Relaxed structures: I4/mmm Pa(110) on I4/mmm In(101)

1 cell of Pa(110) on 1 of In(101), with [001] along [010]; the film is strained by +4.2% and +4.0% in the plane and −4.1% along its normal. The learned potential PET-MAD placed the film on the substrate, for up to three pairs of terminations. DFT then relaxed up to 6 Å on each side of the interface, with the rest of the substrate held and the rest of the film rigid, and the same atoms of each slab alone.

The interface (In5Pa5), relaxed in r2SCAN+rVV10:
10
Lattice="3.307 0 0 1.6535 2.8819 0 0 0 38.4" pbc="T T F"
In 1.653 1.05 7.313
In 3.307 0.064 10.021
In 3.307 1.969 12.652
In 1.563 1.127 15.3
In 2.922 0.216 17.917
Pa 1.286 1.166 20.645
Pa 3.64 2.786 23.257
Pa 0.541 0.728 25.993
Pa 2.173 0.738 28.599
Pa 0.509 0.767 31.184

The strained slab of I4/mmm Pa(110) alone (Pa5), relaxed in r2SCAN+rVV10:
5
Lattice="3.307 0 0 1.6535 2.8819 0 0 0 24" pbc="T T F"
Pa 1.54 0.805 6.812
Pa 3.175 0.802 9.305
Pa 1.512 0.821 12.009
Pa 3.144 0.831 14.615
Pa 1.48 0.86 17.201
